Relaxed point defects in NbSb3O8 (P1)

Each is one defect in a periodic cell, named by the atoms that it adds and removes. Nearby atoms may have rearranged, and its site needn't be the most stable one. Unless it was free, the lattice is the bulk crystal's, which may come from another functional.

Ta in place of one Sb atom (Nb16O128Sb47Ta), loosely relaxed in r2SCAN:
192
Lattice="0.0188 -11.0179 -0.0069 9.7878 5.5059 0.0039 -0.0029 -0.0306 23.7353" pbc="T T T"
Nb 0.009 -5.492 0.004
Nb 4.909 -5.497 0
Nb 9.806 -5.5 0.011
Nb 4.898 0.014 0.01
O 1.026 -7.036 0.516
O 5.922 -7.041 0.518
O 1.019 -1.53 0.523
O 5.912 -1.531 0.521
O 1.451 -9.767 0.573
O 1.442 -4.256 0.573
O 6.339 -4.26 0.573
O 6.33 1.249 0.575
O 3.227 -7.948 1.788
O 4.097 -5.199 1.806
O 8.996 -5.201 1.816
O 3.22 -2.438 1.79
O 8.115 -2.441 1.794
O 4.086 0.31 1.811
O 8.988 0.309 1.814
O 8.105 3.067 1.797
Sb 4.643 -3.309 2.94
Sb 9.541 -3.309 2.943
Sb 4.633 2.202 2.945
Sb 9.533 2.201 2.945
Sb 2.66 -6.056 2.96
Sb 7.556 -6.058 2.966
Sb 2.65 -0.548 2.967
Sb 7.549 -0.549 2.967
O 4.058 -7.052 4.026
O 3.253 -4.296 4.037
O 8.152 -4.297 4.041
O 4.049 -1.544 4.029
O 8.946 -1.545 4.032
O 3.243 1.213 4.041
O 8.144 1.212 4.042
O 8.936 3.963 4.036
O 0.929 -8.635 5.225
O 1.503 -5.89 5.238
O 6.401 -5.891 5.238
O 0.92 -3.126 5.229
O 5.819 -3.127 5.227
O 1.493 -0.381 5.241
O 6.392 -0.382 5.239
O 5.81 2.382 5.23
Nb 2.382 -9.611 5.928
Nb 0.023 -6.856 5.936
Nb 4.921 -6.857 5.935
Nb 2.372 -4.102 5.931
Nb 7.272 -4.102 5.931
Nb 0.013 -1.347 5.942
Nb 4.911 -1.348 5.938
Nb 7.263 1.407 5.932
O 3.475 -8.217 6.514
O 3.857 -5.453 6.516
O 8.755 -5.454 6.517
O 3.466 -2.708 6.516
O 8.363 -2.708 6.52
O 3.848 0.056 6.518
O 8.746 0.054 6.519
O 8.354 2.8 6.522
O 1.61 -10.035 7.748
O 5.718 -7.282 7.749
O 6.497 -4.529 7.75
O 0.819 -7.28 7.752
O 1.6 -4.525 7.752
O 0.809 -1.772 7.756
O 5.708 -1.774 7.752
O 6.489 0.981 7.752
Sb 0.202 -9.13 8.907
Sb 2.227 -6.372 8.907
Sb 7.126 -6.374 8.904
Sb 0.191 -3.622 8.914
Sb 5.09 -3.623 8.909
Sb 2.219 -0.866 8.911
Sb 7.117 -0.865 8.904
Sb 5.082 1.887 8.912
O 1.659 -8.184 9.973
O 0.773 -5.428 9.977
O 5.669 -5.431 9.974
O 1.648 -2.675 9.979
O 6.55 -2.678 9.971
O 0.765 0.081 9.98
O 5.661 0.077 9.974
O 6.542 2.832 9.977
O 3.424 -6.691 11.156
O 3.905 -3.936 11.161
O 8.805 -3.937 11.159
O 3.415 -1.184 11.156
O 8.315 -1.184 11.157
O 3.896 1.572 11.16
O 8.796 1.571 11.163
O 8.307 4.326 11.163
Sb 2.45 -8.291 11.853
Sb 4.887 -5.536 11.859
Sb 9.787 -5.536 11.86
Sb 2.44 -2.781 11.861
Sb 7.336 -2.783 11.852
Sb 4.878 -0.028 11.857
Sb 9.775 -0.029 11.866
Sb 7.328 2.726 11.86
O 1.451 -9.847 12.474
O 0.993 -7.093 12.476
O 5.891 -7.096 12.471
O 1.442 -4.34 12.479
O 6.344 -4.344 12.472
O 0.986 -1.581 12.483
O 5.88 -1.588 12.471
O 6.334 1.164 12.472
O 3.219 -8.015 13.658
O 4.114 -5.26 13.662
O 9.015 -5.252 13.665
O 3.212 -2.5 13.665
O 8.103 -2.502 13.657
O 4.106 0.244 13.658
O 8.998 0.248 13.669
O 8.102 3.006 13.661
Sb 2.662 -6.129 14.789
Sb 7.557 -6.127 14.793
Sb 4.693 -3.337 14.819
Sb 9.573 -3.329 14.795
Sb 2.659 -0.616 14.796
Sb 7.532 -0.604 14.805
Sb 4.678 2.16 14.813
Sb 9.578 2.168 14.812
O 4.089 -7.093 15.861
O 3.262 -4.334 15.873
O 8.171 -4.333 15.873
O 4.079 -1.585 15.871
O 8.95 -1.579 15.874
O 3.266 1.171 15.882
O 8.148 1.178 15.876
O 8.953 3.915 15.872
O 1.003 -8.583 17.078
O 1.488 -5.854 17.104
O 6.39 -5.83 17.084
O 0.984 -3.107 17.068
O 5.907 -3.089 17.056
O 1.449 -0.345 17.104
O 6.366 -0.319 17.101
O 5.892 2.437 17.056
Sb 2.423 -4.231 17.734
Sb 7.327 -4.223 17.733
Ta 2.394 1.313 17.75
Sb 7.307 1.293 17.74
Nb 4.921 -6.957 17.783
Nb 4.885 -1.461 17.809
Nb 9.771 -1.45 17.805
Nb 9.785 4.044 17.798
O 3.509 -8.242 18.332
O 3.868 -5.451 18.321
O 8.755 -5.456 18.324
O 3.85 0.027 18.343
O 8.75 0.07 18.329
O 3.47 -2.728 18.363
O 8.38 -2.728 18.373
O 8.354 2.785 18.38
O 1.646 -10.011 19.565
O 0.803 -7.262 19.61
O 5.726 -7.27 19.591
O 1.661 -4.519 19.572
O 6.563 -4.521 19.569
O 0.813 -1.759 19.604
O 5.722 -1.774 19.605
O 6.545 0.989 19.575
Sb 0.227 -9.157 20.74
Sb 7.15 -6.381 20.743
Sb 0.231 -3.641 20.719
Sb 5.135 -3.649 20.722
Sb 5.125 1.863 20.733
Sb 2.24 -6.381 20.754
Sb 2.233 -0.873 20.767
Sb 7.136 -0.874 20.76
O 1.658 -8.188 21.815
O 0.821 -5.409 21.804
O 5.722 -5.417 21.8
O 1.655 -2.673 21.814
O 6.553 -2.678 21.819
O 0.803 0.091 21.815
O 5.707 0.095 21.805
O 6.542 2.833 21.819
O 3.41 -6.662 23.039
O 3.901 -3.91 23.015
O 8.801 -3.91 23.024
O 3.401 -1.151 23.04
O 8.299 -1.152 23.048
O 3.891 1.599 23.019
O 8.789 1.599 23.021
O 8.291 4.357 23.054
Sb 2.481 -8.28 23.683
Sb 2.474 -2.77 23.685
Sb 7.369 -2.771 23.688
Sb 7.361 2.739 23.689

Ta in place of one Sb atom (Nb16O128Sb47Ta, charge +2), loosely relaxed in r2SCAN:
192
Lattice="0.0188 -11.0179 -0.0069 9.7878 5.5059 0.0039 -0.0029 -0.0306 23.7353" pbc="T T T"
Nb 4.936 -5.451 0.012
Nb 0.018 -5.423 0.017
Nb 4.915 0.044 0.027
O 6.47 -4.257 0.41
O 1.009 -1.423 0.424
O 1.321 -9.643 0.451
O 5.931 -7.004 0.529
O 1.072 -6.942 0.499
O 5.936 -1.507 0.456
O 1.426 -4.149 0.591
O 6.328 1.286 0.562
O 8.189 -2.433 1.648
O 8.943 -5.133 1.681
O 3.214 -7.933 1.796
O 4.125 -5.159 1.791
O 3.212 -2.374 1.791
O 4.076 0.338 1.802
O 8.984 0.353 1.801
O 8.139 3.115 1.759
Sb 7.56 -6.029 2.926
Sb 9.544 -3.287 2.882
Sb 9.539 2.233 2.949
Sb 2.671 -6.002 2.975
Sb 4.651 -3.231 2.968
Sb 2.639 -0.494 3.003
Sb 7.554 -0.512 2.969
Sb 4.64 2.241 2.963
O 4.062 -7.024 4.024
O 3.273 -4.256 4.036
O 8.142 -4.267 3.977
O 4.039 -1.507 4.039
O 8.966 -1.534 3.975
O 8.121 1.24 4.015
O 8.962 4.014 3.997
O 3.259 1.238 4.053
O 0.941 -8.623 5.211
O 1.519 -5.875 5.213
O 6.407 -5.882 5.218
O 0.923 -3.112 5.215
O 5.806 -3.115 5.197
O 1.525 -0.376 5.234
O 6.399 -0.374 5.215
O 5.793 2.387 5.225
Nb 2.383 -9.587 5.941
Nb 0.035 -6.847 5.915
Nb 4.931 -6.838 5.939
Nb 2.374 -4.083 5.937
Nb 7.269 -4.089 5.899
Nb 0.025 -1.328 5.927
Nb 7.253 1.42 5.935
Nb 4.924 -1.325 5.958
O 3.471 -8.19 6.519
O 3.867 -5.43 6.509
O 8.772 -5.423 6.47
O 3.466 -2.684 6.514
O 8.357 -2.687 6.464
O 3.871 0.084 6.528
O 8.759 0.074 6.467
O 8.349 2.826 6.477
O 1.6 -10.036 7.75
O 0.798 -7.282 7.74
O 5.73 -7.282 7.748
O 1.59 -4.522 7.748
O 6.518 -4.523 7.733
O 0.787 -1.769 7.755
O 5.728 -1.778 7.756
O 6.508 0.981 7.755
Sb 0.186 -9.145 8.902
Sb 2.21 -6.381 8.902
Sb 7.137 -6.382 8.902
Sb 0.176 -3.631 8.905
Sb 5.104 -3.628 8.891
Sb 2.203 -0.874 8.914
Sb 7.132 -0.884 8.933
Sb 5.093 1.879 8.909
O 1.631 -8.192 9.973
O 0.763 -5.436 9.986
O 5.69 -5.433 9.973
O 1.62 -2.681 9.982
O 6.546 -2.684 9.991
O 0.76 0.078 9.999
O 5.675 0.067 9.987
O 6.54 2.831 9.988
O 3.438 -6.74 11.135
O 3.873 -3.987 11.143
O 8.779 -3.975 11.197
O 3.426 -1.229 11.158
O 8.321 -1.226 11.189
O 3.868 1.521 11.156
O 8.772 1.536 11.196
O 8.312 4.296 11.198
Sb 2.441 -8.327 11.836
Sb 4.88 -5.57 11.835
Sb 2.429 -2.818 11.845
Sb 7.323 -2.815 11.882
Sb 4.873 -0.061 11.859
Sb 9.77 -0.057 11.877
Sb 7.312 2.704 11.876
Sb 9.763 5.455 11.889
O 1.421 -9.85 12.511
O 1.035 -7.091 12.499
O 5.891 -7.104 12.496
O 1.414 -4.349 12.505
O 6.284 -4.345 12.512
O 1.012 -1.589 12.512
O 5.893 -1.599 12.512
O 6.295 1.158 12.501
O 3.242 -8.049 13.644
O 4.065 -5.304 13.644
O 9.019 -5.292 13.723
O 3.234 -2.563 13.653
O 8.094 -2.567 13.712
O 4.087 0.203 13.668
O 9.012 0.175 13.712
O 8.074 2.961 13.697
Sb 2.661 -6.249 14.74
Sb 4.654 -3.452 14.791
Sb 9.577 -3.426 14.818
Sb 2.662 -0.705 14.788
Sb 7.521 -0.678 14.845
Sb 4.693 2.098 14.811
Sb 9.569 2.095 14.79
Sb 7.559 -6.176 14.869
O 4.09 -7.157 15.854
O 3.244 -4.438 15.892
O 4.079 -1.679 15.878
O 3.253 1.12 15.879
O 8.213 1.073 15.927
O 8.932 3.827 15.922
O 8.266 -4.427 16.008
O 8.855 -1.722 16.025
O 1.089 -3.096 17.034
O 6.217 -0.211 16.996
O 5.995 2.504 17.037
O 1.008 -8.597 17.103
O 6.311 -5.746 17.122
O 1.398 -0.308 17.118
O 6.224 -2.925 17.197
O 1.34 -5.843 17.264
Sb 2.456 -4.254 17.75
Sb 7.297 1.246 17.741
Sb 2.427 1.253 17.721
Nb 4.92 -6.992 17.781
Nb 0.023 -1.55 17.799
Nb 4.907 -1.475 17.791
Nb 9.784 -1.527 17.821
Sb 7.412 -4.277 17.875
O 3.508 -8.294 18.361
O 8.661 -5.676 18.428
O 3.789 -5.541 18.355
O 3.588 -2.817 18.355
O 8.5 -0.219 18.392
O 3.762 -0.021 18.391
O 8.504 2.579 18.423
O 8.726 -3.105 19.012
O 1.499 -9.925 19.528
O 5.72 -7.271 19.575
O 1.658 -4.504 19.584
O 6.495 -4.53 19.611
O 0.878 -1.786 19.586
O 5.707 -1.691 19.588
O 6.472 1.022 19.559
O 0.761 -7.265 19.762
Ta 0.274 -9.034 20.692
Sb 0.225 -3.61 20.737
Sb 7.104 -0.757 20.705
Sb 7.11 -6.36 20.757
Sb 2.283 -6.29 20.778
Sb 5.092 -3.611 20.755
Sb 2.249 -0.873 20.798
Sb 5.061 1.902 20.758
O 0.734 0.182 21.658
O 1.603 -8.154 21.812
O 5.65 -5.4 21.774
O 0.877 -5.331 21.835
O 1.666 -2.622 21.817
O 6.503 -2.591 21.774
O 5.662 0.157 21.797
O 6.506 2.861 21.829
O 8.847 -3.77 22.438
O 3.435 -6.625 23.003
O 3.924 -3.862 23.023
O 3.386 -1.1 23
O 8.342 -1.076 23.006
O 3.858 1.627 23.013
O 8.801 1.669 23.002
O 8.257 4.427 23
Sb 7.418 -2.711 23.548
Sb 2.501 -8.215 23.692
Nb 9.786 -5.499 23.658
Sb 2.505 -2.717 23.69
Sb 7.357 2.78 23.676

Ta in place of one Sb atom (Nb16O128Sb47Ta, charge -2), loosely relaxed in r2SCAN:
192
Lattice="0.0188 -11.0179 -0.0069 9.7878 5.5059 0.0039 -0.0029 -0.0306 23.7353" pbc="T T T"
Nb 4.89 -5.528 0.003
Nb 4.872 -0.012 0.008
Nb 9.781 -0.023 0.03
Nb 9.768 5.48 0.047
O 0.992 -7.082 0.524
O 5.891 -7.089 0.48
O 6.343 -4.299 0.518
O 0.986 -1.575 0.53
O 5.88 -1.572 0.479
O 6.332 1.205 0.516
O 1.448 -9.808 0.561
O 1.441 -4.3 0.569
O 3.208 -7.964 1.77
O 4.093 -5.203 1.78
O 8.981 -5.194 1.798
O 3.204 -2.452 1.776
O 8.088 -2.452 1.766
O 4.084 0.287 1.778
O 8.97 0.298 1.787
O 8.086 3.045 1.763
Sb 4.644 -3.28 2.933
Sb 9.537 -3.278 2.907
Sb 4.65 2.258 2.935
Sb 9.529 2.257 2.928
Sb 2.65 -6.017 2.975
Sb 7.531 -6.006 3.02
Sb 2.64 -0.511 2.975
Sb 7.526 -0.506 2.982
O 4.09 -7.019 3.958
O 3.253 -4.268 4.008
O 8.159 -4.259 4.003
O 4.059 -1.52 3.994
O 8.957 -1.514 3.986
O 3.265 1.237 4.005
O 8.148 1.238 4
O 8.953 3.993 3.994
O 6.455 -5.844 5.138
O 5.827 2.421 5.134
O 0.944 -8.61 5.166
O 1.537 -5.866 5.188
O 0.931 -3.097 5.202
O 5.837 -3.09 5.168
O 1.522 -0.342 5.17
O 6.416 -0.349 5.169
Nb 2.392 -9.577 5.901
Nb 0.045 -6.825 5.893
Nb 4.983 -6.824 5.919
Nb 7.271 -4.072 5.94
Nb 4.946 -1.32 5.91
Nb 7.274 1.462 5.914
Nb 2.379 -4.071 5.952
Nb 0.066 -1.319 5.959
O 3.487 -8.155 6.407
O 3.914 -5.393 6.412
O 8.796 -5.396 6.446
O 8.782 0.109 6.43
O 3.484 -2.661 6.475
O 8.381 -2.658 6.458
O 3.875 0.095 6.46
O 8.357 2.872 6.456
O 5.77 -7.179 7.638
O 1.662 -9.98 7.727
O 0.841 -7.263 7.689
O 1.7 -4.557 7.741
O 6.516 -4.441 7.713
O 0.877 -1.679 7.701
O 5.747 -1.743 7.694
O 6.517 1.015 7.669
Sb 2.315 -6.42 8.812
Sb 0.209 -9.123 8.882
Sb 5.132 -3.599 8.93
Sb 2.252 -0.857 8.916
Sb 7.137 -0.824 8.852
Sb 5.035 1.834 8.933
Sb 7.156 -6.441 8.98
Sb 0.197 -3.728 9.075
O 5.687 0.1 9.847
O 1.605 -8.129 9.95
O 0.938 -5.482 9.939
O 0.784 0.089 9.949
O 6.459 2.885 9.865
O 5.698 -5.394 9.96
O 1.688 -2.665 9.974
O 6.571 -2.622 9.97
O 9.073 1.518 10.963
O 3.826 1.639 10.988
O 8.799 -3.971 11.086
O 8.401 -1.199 11.149
O 8.318 4.275 11.143
O 3.429 -6.627 11.15
O 3.966 -3.891 11.177
O 3.483 -1.183 11.2
Sb 2.478 -8.278 11.805
Sb 0.088 -5.549 11.833
Sb 9.761 5.462 11.836
Sb 4.908 -5.508 11.865
Sb 7.396 -2.8 11.86
Sb 2.487 -2.749 11.869
Sb 4.945 -0.006 11.984
Sb 7.263 2.631 11.97
O 1.413 -9.797 12.441
O 1.08 -7.066 12.527
O 5.911 -6.997 12.526
O 6.4 -4.366 12.476
O 1.523 -4.33 12.502
O 1.046 -1.538 12.485
O 6.019 -1.685 12.628
O 3.332 -8.036 13.619
O 9.022 -5.23 13.648
O 8.272 -2.52 13.637
O 8.944 0.313 13.569
O 4.105 -5.201 13.677
O 3.222 -2.456 13.701
O 8.333 3.167 13.677
O 3.902 0.343 13.897
O 6.057 1.726 14.206
Sb 7.587 -6.193 14.717
Sb 7.583 -0.666 14.73
Sb 2.666 -6.099 14.777
Sb 9.631 -3.397 14.849
Sb 4.695 -3.338 14.835
Sb 2.534 -0.701 14.902
Sb 9.609 2.176 14.881
Ta 4.476 2.061 14.951
O 4.084 -7.119 15.822
O 3.232 -4.342 15.888
O 8.152 -4.333 15.89
O 3.995 -1.643 15.942
O 9.035 -1.603 15.862
O 8.18 1.133 15.885
O 8.986 3.927 15.922
O 3.188 1.054 16.084
O 5.716 2.314 16.848
O 1.451 -5.858 17.107
O 6.346 -5.885 17.125
O 0.943 -3.11 17.135
O 5.834 -3.135 17.087
O 6.285 -0.371 17.076
O 0.979 -8.632 17.166
O 1.41 -0.378 17.258
Sb 7.291 -4.251 17.725
Sb 7.225 1.245 17.666
Nb 4.872 -6.995 17.795
Sb 2.378 -4.258 17.757
Nb 4.832 -1.495 17.833
Nb 9.735 -1.486 17.809
Sb 2.361 1.239 17.872
Nb 9.698 4.012 17.859
O 3.831 -5.501 18.301
O 8.682 0.042 18.31
O 8.194 2.784 18.316
O 3.471 -8.266 18.409
O 8.711 -5.46 18.376
O 3.429 -2.775 18.418
O 8.297 -2.72 18.361
O 3.812 0 18.461
O 5.722 -7.323 19.547
O 6.466 0.961 19.51
O 0.753 -7.281 19.627
O 1.639 -4.562 19.595
O 6.52 -4.554 19.562
O 5.694 -1.813 19.602
O 1.641 -10.044 19.675
O 0.703 -1.808 19.666
Sb 2.212 -6.433 20.745
Sb 7.128 -6.415 20.733
Sb 5.108 -3.685 20.73
Sb 7.108 -0.896 20.731
Sb 5.085 1.822 20.722
Sb 0.171 -9.194 20.802
Sb 0.179 -3.725 20.762
Sb 2.181 -0.939 20.79
O 1.614 -8.214 21.838
O 0.811 -5.457 21.816
O 5.684 -5.467 21.772
O 1.595 -2.73 21.842
O 6.555 -2.713 21.794
O 0.766 0.054 21.833
O 5.667 0.06 21.764
O 6.54 2.791 21.787
O 3.379 -6.682 23.03
O 3.892 -3.934 22.997
O 8.814 -3.918 23.004
O 3.359 -1.178 23.017
O 8.282 -1.167 23.017
O 3.873 1.573 22.998
O 8.802 1.583 22.995
O 8.267 4.343 23.027
Sb 2.469 -8.305 23.687
Sb 2.463 -2.805 23.689
Sb 7.365 -2.789 23.668
Sb 7.359 2.714 23.669

Ta in place of one Sb atom (Nb16O128Sb47Ta, charge -1, atomic moments summing to 0.9 μB), loosely relaxed in r2SCAN:
192
Lattice="0.0188 -11.0179 -0.0069 9.7878 5.5059 0.0039 -0.0029 -0.0306 23.7353" pbc="T T T"
Nb 4.897 -5.522 0.002
Nb 4.881 -0.01 0.005
Nb 9.79 -0.018 0.019
Nb 9.776 5.488 0.031
O 1.005 -7.074 0.513
O 5.903 -7.079 0.478
O 6.346 -4.291 0.522
O 0.998 -1.565 0.519
O 5.894 -1.564 0.48
O 6.334 1.213 0.52
O 1.453 -9.8 0.551
O 1.444 -4.291 0.562
O 3.216 -7.963 1.769
O 4.096 -5.208 1.784
O 8.986 -5.199 1.792
O 3.209 -2.452 1.776
O 8.1 -2.449 1.767
O 4.086 0.288 1.78
O 8.976 0.297 1.787
O 8.093 3.048 1.762
Sb 4.644 -3.29 2.938
Sb 9.541 -3.289 2.915
Sb 4.646 2.24 2.932
Sb 9.532 2.238 2.918
Sb 2.656 -6.029 2.974
Sb 7.542 -6.02 2.998
Sb 2.645 -0.531 2.965
Sb 7.537 -0.53 2.97
O 4.083 -7.037 3.978
O 3.256 -4.283 4.018
O 8.157 -4.272 4.006
O 4.056 -1.532 4.002
O 8.959 -1.527 3.997
O 3.26 1.225 4.009
O 8.15 1.225 4.004
O 8.952 3.98 3.995
O 0.942 -8.618 5.18
O 1.531 -5.877 5.204
O 6.444 -5.862 5.163
O 0.93 -3.112 5.206
O 5.836 -3.099 5.181
O 1.514 -0.357 5.182
O 6.409 -0.364 5.186
O 5.824 2.403 5.153
Nb 2.394 -9.59 5.894
Nb 0.043 -6.838 5.91
Nb 4.973 -6.834 5.92
Nb 7.276 -4.08 5.939
Nb 0.049 -1.33 5.941
Nb 4.939 -1.332 5.918
Nb 7.279 1.442 5.897
Nb 2.372 -4.084 5.954
O 3.491 -8.182 6.438
O 3.903 -5.417 6.438
O 8.787 -5.412 6.453
O 3.484 -2.681 6.486
O 8.382 -2.674 6.48
O 3.864 0.077 6.473
O 8.772 0.089 6.455
O 8.349 2.85 6.461
O 1.644 -10.007 7.725
O 0.853 -7.271 7.709
O 5.752 -7.232 7.674
O 6.505 -4.454 7.713
O 0.849 -1.713 7.702
O 5.728 -1.738 7.723
O 6.502 1.003 7.683
O 1.686 -4.556 7.753
Sb 2.316 -6.413 8.834
Sb 0.219 -9.12 8.894
Sb 5.12 -3.603 8.913
Sb 2.226 -0.854 8.869
Sb 7.127 -0.83 8.884
Sb 5.091 1.894 8.868
Sb 7.176 -6.42 8.988
Sb 0.193 -3.725 9.06
O 0.773 0.083 9.945
O 5.703 0.134 9.924
O 6.513 2.885 9.863
O 1.666 -8.17 9.958
O 0.917 -5.487 9.955
O 5.701 -5.393 9.97
O 1.678 -2.668 9.973
O 6.555 -2.62 9.977
O 9.044 1.533 10.994
O 8.788 -3.967 11.095
O 8.394 -1.191 11.136
O 3.908 1.637 11.132
O 8.312 4.267 11.124
O 3.431 -6.65 11.166
O 3.936 -3.901 11.155
O 3.466 -1.173 11.187
Sb 2.47 -8.277 11.843
Sb 0.073 -5.544 11.843
Sb 9.752 5.458 11.83
Sb 4.901 -5.498 11.864
Sb 2.468 -2.763 11.857
Sb 7.389 -2.769 11.851
Sb 4.871 -0.007 11.929
Sb 7.26 2.616 11.949
O 1.428 -9.821 12.434
O 1.048 -7.081 12.527
O 5.942 -6.968 12.515
O 1.516 -4.342 12.509
O 6.34 -4.282 12.484
O 1.042 -1.544 12.479
O 5.998 -1.556 12.566
O 3.324 -8.037 13.643
O 9.006 -5.23 13.629
O 8.211 -2.503 13.632
O 8.938 0.322 13.578
O 8.331 3.155 13.642
O 4.104 -5.199 13.674
O 3.243 -2.461 13.67
O 3.969 0.325 13.807
O 6.075 1.718 14.194
Sb 7.587 -6.199 14.71
Sb 2.665 -6.084 14.794
Sb 9.602 -3.369 14.83
Sb 4.712 -3.343 14.833
Sb 2.573 -0.703 14.85
Sb 7.557 -0.615 14.773
Sb 9.618 2.174 14.85
Ta 4.511 2.098 14.956
O 4.116 -7.095 15.808
O 3.243 -4.332 15.882
O 8.15 -4.33 15.875
O 4.02 -1.633 15.912
O 9.019 -1.585 15.856
O 8.188 1.145 15.88
O 8.994 3.923 15.895
O 3.229 1.049 16.021
O 5.734 2.331 16.833
O 0.999 -8.614 17.117
O 1.469 -5.851 17.086
O 6.359 -5.88 17.119
O 0.955 -3.104 17.118
O 5.849 -3.127 17.072
O 6.31 -0.359 17.056
O 1.423 -0.366 17.199
Sb 7.304 -4.247 17.717
Sb 7.236 1.258 17.669
Nb 4.886 -6.98 17.801
Sb 2.385 -4.249 17.751
Nb 4.846 -1.492 17.823
Nb 9.747 -1.477 17.799
Sb 2.369 1.244 17.828
Nb 9.716 4.02 17.835
O 3.842 -5.486 18.297
O 8.32 -2.717 18.347
O 8.701 0.055 18.301
O 8.209 2.8 18.303
O 3.481 -8.263 18.365
O 8.733 -5.451 18.356
O 3.442 -2.761 18.396
O 3.821 0.012 18.414
O 5.728 -7.313 19.547
O 6.477 0.97 19.506
O 1.65 -10.04 19.638
O 0.776 -7.277 19.606
O 1.649 -4.551 19.585
O 6.538 -4.544 19.556
O 0.728 -1.798 19.638
O 5.707 -1.798 19.588
Sb 2.225 -6.426 20.743
Sb 7.141 -6.411 20.734
Sb 5.121 -3.684 20.726
Sb 7.12 -0.892 20.731
Sb 5.09 1.823 20.726
Sb 0.191 -9.187 20.774
Sb 0.193 -3.712 20.751
Sb 2.193 -0.928 20.772
O 1.63 -8.209 21.823
O 5.696 -5.457 21.77
O 0.816 -5.45 21.804
O 1.609 -2.718 21.828
O 6.56 -2.702 21.789
O 0.777 0.064 21.815
O 5.678 0.067 21.762
O 6.542 2.797 21.785
O 3.39 -6.678 23.023
O 3.899 -3.93 22.994
O 8.815 -3.918 22.997
O 3.373 -1.174 23.017
O 8.289 -1.164 23.014
O 3.885 1.578 22.993
O 8.804 1.584 22.992
O 8.275 4.344 23.019
Sb 2.479 -8.3 23.678
Sb 2.47 -2.798 23.681
Sb 7.373 -2.787 23.664
Sb 7.364 2.717 23.664
